Relaxed structures: Fm-3m HoN(100) on P-43m Cu3NbSe4(100)

5 cells of HoN(100) on 2 of Cu3NbSe4(100), with [031] along [011]; the film is strained by +3.8% and +3.8% in the plane and −1.4% along its normal. The learned potential PET-MAD placed the film on the substrate, for up to three pairs of terminations. DFT then relaxed up to 6 Å on each side of the interface, with the rest of the substrate held and the rest of the film rigid, and the same atoms of each slab alone.

The interface (24 Cu, 50 Ho, 50 N, 8 Nb and 32 Se atoms), relaxed in r2SCAN+rVV10:
164
Lattice="5.6223 5.6223 0 -5.6223 5.6223 0 0 0 60.48" pbc="T T F"
Cu 2.804 2.813 7.596
Se 1.373 1.376 8.732
Se -1.383 4.239 8.711
Se 1.382 7.003 8.708
Se -1.377 9.865 8.73
Nb 2.81 8.432 10.042
Cu -0.012 2.856 10.133
Cu -2.77 5.608 10.131
Cu 2.76 5.633 10.133
Cu 0.01 8.381 10.132
Nb 2.809 2.81 10.181
Se 4.21 7.029 11.502
Se 1.406 9.831 11.502
Se 1.393 4.223 11.568
Se -1.401 7.014 11.566
Cu -2.811 2.811 12.925
Cu 2.811 2.811 12.925
Se 1.397 1.397 14.321
Se -1.397 4.226 14.321
Se 4.226 4.226 14.321
Se 1.397 7.019 14.321
Nb -2.811 2.811 15.736
Cu 0 2.811 15.736
Nb 2.811 2.811 15.736
Cu -2.811 5.622 15.736
Cu 2.811 5.622 15.736
Cu 0 8.433 15.736
Se -1.397 1.397 17.15
Se -4.226 4.226 17.15
Se 1.397 4.226 17.15
Se -1.397 7.019 17.15
Cu -2.811 2.811 18.547
Cu 2.811 2.811 18.547
Se 1.397 1.397 19.944
Se -1.397 4.226 19.944
Se 4.226 4.226 19.944
Se 1.397 7.019 19.944
Nb -2.811 2.811 21.358
Cu 0 2.811 21.358
Nb 2.811 2.811 21.358
Cu -2.811 5.622 21.358
Cu 2.811 5.622 21.358
Cu 0 8.433 21.358
Se -1.397 1.397 22.772
Se -4.226 4.226 22.772
Se 1.397 4.226 22.772
Se -1.397 7.019 22.772
Cu 2.81 8.432 24.132
Cu -2.81 8.431 24.187
Se -1.348 4.196 25.507
Se 1.354 7.039 25.51
Se 4.175 4.253 25.585
Se -4.159 6.972 25.582
Nb -2.801 2.8 26.894
Cu 0.02 2.78 26.919
Cu -0.004 8.452 26.935
Cu -2.657 5.628 26.965
Cu 2.666 5.598 26.957
Nb -2.806 8.426 27.035
Se -4.169 4.241 28.341
Se 4.203 6.97 28.319
Se 1.336 4.166 28.405
Se -1.331 7.066 28.413
Cu -2.776 2.794 29.618
Ho -0.43 3.948 31.438
Ho -3.892 5.104 31.426
Ho 4.007 6.094 31.423
Ho 0.542 7.241 31.441
Ho -2.753 8.408 31.378
N 0.668 1.637 31.484
N -2.763 2.789 31.473
N 1.714 5.077 31.512
N -1.615 6.118 31.513
N -0.577 9.555 31.485
Ho -2.755 2.785 33.746
N -0.501 3.893 33.728
N -3.875 5.029 33.737
N 3.982 6.166 33.737
N 0.608 7.299 33.728
N -2.758 8.408 33.731
Ho 0.616 1.674 33.753
Ho 1.764 5.029 33.766
Ho -1.652 6.162 33.767
Ho -0.506 9.52 33.753
N 0.617 1.661 36.141
N -2.757 2.785 36.141
Ho -0.508 3.91 36.141
Ho -3.881 5.034 36.141
N 1.741 5.034 36.141
N -1.632 6.159 36.141
Ho 3.99 6.159 36.141
Ho 0.617 7.283 36.141
Ho -2.757 8.408 36.141
N -0.508 9.532 36.141
Ho 0.617 1.661 38.529
Ho -2.757 2.785 38.529
N -0.508 3.91 38.529
N -3.881 5.034 38.529
Ho 1.741 5.034 38.529
Ho -1.632 6.159 38.529
N 3.99 6.159 38.529
N 0.617 7.283 38.529
N -2.757 8.408 38.529
Ho -0.508 9.532 38.529
N 0.617 1.661 40.917
N -2.757 2.785 40.917
Ho -0.508 3.91 40.917
Ho -3.881 5.034 40.917
N 1.741 5.034 40.917
N -1.632 6.159 40.917
Ho 3.99 6.159 40.917
Ho 0.617 7.283 40.917
Ho -2.757 8.408 40.917
N -0.508 9.532 40.917
Ho 0.617 1.661 43.305
Ho -2.757 2.785 43.305
N -0.508 3.91 43.305
N -3.881 5.034 43.305
Ho 1.741 5.034 43.305
Ho -1.632 6.159 43.305
N 3.99 6.159 43.305
N 0.617 7.283 43.305
N -2.757 8.408 43.305
Ho -0.508 9.532 43.305
N 0.617 1.661 45.694
N -2.757 2.785 45.694
Ho -0.508 3.91 45.694
Ho -3.881 5.034 45.694
N 1.741 5.034 45.694
N -1.632 6.159 45.694
Ho 3.99 6.159 45.694
Ho 0.617 7.283 45.694
Ho -2.757 8.408 45.694
N -0.508 9.532 45.694
Ho 0.617 1.661 48.082
Ho -2.757 2.785 48.082
N -0.508 3.91 48.082
N -3.881 5.034 48.082
Ho 1.741 5.034 48.082
Ho -1.632 6.159 48.082
N 3.99 6.159 48.082
N 0.617 7.283 48.082
N -2.757 8.408 48.082
Ho -0.508 9.532 48.082
N 0.608 1.66 50.526
N -2.766 2.785 50.526
Ho -0.503 3.913 50.509
Ho -3.876 5.037 50.509
N 1.732 5.034 50.526
N -1.641 6.158 50.526
Ho 3.995 6.162 50.509
Ho 0.622 7.286 50.509
Ho -2.752 8.411 50.509
N -0.517 9.532 50.526
Ho 0.615 1.661 52.846
Ho -2.758 2.786 52.846
N -0.514 3.909 52.821
N -3.887 5.033 52.821
Ho 1.74 5.035 52.846
Ho -1.633 6.159 52.846
N 3.984 6.157 52.821
N 0.61 7.282 52.821
N -2.763 8.406 52.821
Ho -0.509 9.532 52.846

The strained slab of Fm-3m HoN(100) alone (50 Ho and 50 N atoms), relaxed in r2SCAN+rVV10:
100
Lattice="5.6223 5.6223 0 -5.6223 5.6223 0 0 0 34.56" pbc="T T F"
N 0.613 1.658 6.648
N -2.761 2.783 6.648
Ho -0.499 3.901 6.617
Ho -3.871 5.025 6.617
N 1.737 5.033 6.648
Ho 4.001 6.147 6.617
N -1.637 6.155 6.648
Ho 0.629 7.273 6.617
Ho -2.746 8.397 6.617
N -0.513 9.531 6.648
Ho 0.625 1.652 8.924
Ho -2.748 2.776 8.924
N -0.504 3.903 8.903
N -3.877 5.028 8.903
Ho 1.75 5.025 8.924
Ho -1.623 6.15 8.924
N 3.995 6.152 8.903
N 0.622 7.277 8.903
N -2.752 8.401 8.903
Ho -0.499 9.523 8.924
N 0.623 1.653 11.312
N -2.75 2.778 11.312
Ho -0.501 3.902 11.312
Ho -3.875 5.027 11.312
N 1.747 5.027 11.312
N -1.626 6.151 11.312
Ho 3.996 6.151 11.312
Ho 0.623 7.275 11.312
Ho -2.75 8.4 11.312
N -0.501 9.524 11.312
Ho 0.623 1.653 13.7
Ho -2.75 2.778 13.7
N -0.501 3.902 13.7
N -3.875 5.027 13.7
Ho 1.747 5.027 13.7
Ho -1.626 6.151 13.7
N 3.996 6.151 13.7
N 0.623 7.275 13.7
N -2.75 8.4 13.7
Ho -0.501 9.524 13.7
N 0.623 1.653 16.088
N -2.75 2.778 16.088
Ho -0.501 3.902 16.088
Ho -3.875 5.027 16.088
N 1.747 5.027 16.088
N -1.626 6.151 16.088
Ho 3.996 6.151 16.088
Ho 0.623 7.275 16.088
Ho -2.75 8.4 16.088
N -0.501 9.524 16.088
Ho 0.623 1.653 18.477
Ho -2.75 2.778 18.477
N -0.501 3.902 18.477
N -3.875 5.027 18.477
Ho 1.747 5.027 18.477
Ho -1.626 6.151 18.477
N 3.996 6.151 18.477
N 0.623 7.275 18.477
N -2.75 8.4 18.477
Ho -0.501 9.524 18.477
N 0.623 1.653 20.865
N -2.75 2.778 20.865
Ho -0.501 3.902 20.865
Ho -3.875 5.027 20.865
N 1.747 5.027 20.865
N -1.626 6.151 20.865
Ho 3.996 6.151 20.865
Ho 0.623 7.275 20.865
Ho -2.75 8.4 20.865
N -0.501 9.524 20.865
Ho 0.623 1.653 23.253
Ho -2.75 2.778 23.253
N -0.501 3.902 23.253
N -3.875 5.027 23.253
Ho 1.747 5.027 23.253
Ho -1.626 6.151 23.253
N 3.996 6.151 23.253
N 0.623 7.275 23.253
N -2.75 8.4 23.253
Ho -0.501 9.524 23.253
N 0.614 1.653 25.698
N -2.759 2.777 25.698
Ho -0.496 3.905 25.68
Ho -3.87 5.03 25.68
N 1.739 5.026 25.698
N -1.635 6.151 25.698
Ho 4.001 6.154 25.68
Ho 0.628 7.279 25.68
Ho -2.745 8.403 25.68
N -0.51 9.524 25.698
Ho 0.622 1.654 28.017
Ho -2.752 2.778 28.017
N -0.508 3.901 27.992
N -3.881 5.026 27.992
Ho 1.746 5.027 28.017
N 3.99 6.15 27.992
Ho -1.627 6.151 28.017
N 0.617 7.274 27.992
N -2.757 8.399 27.992
Ho -0.503 9.525 28.017
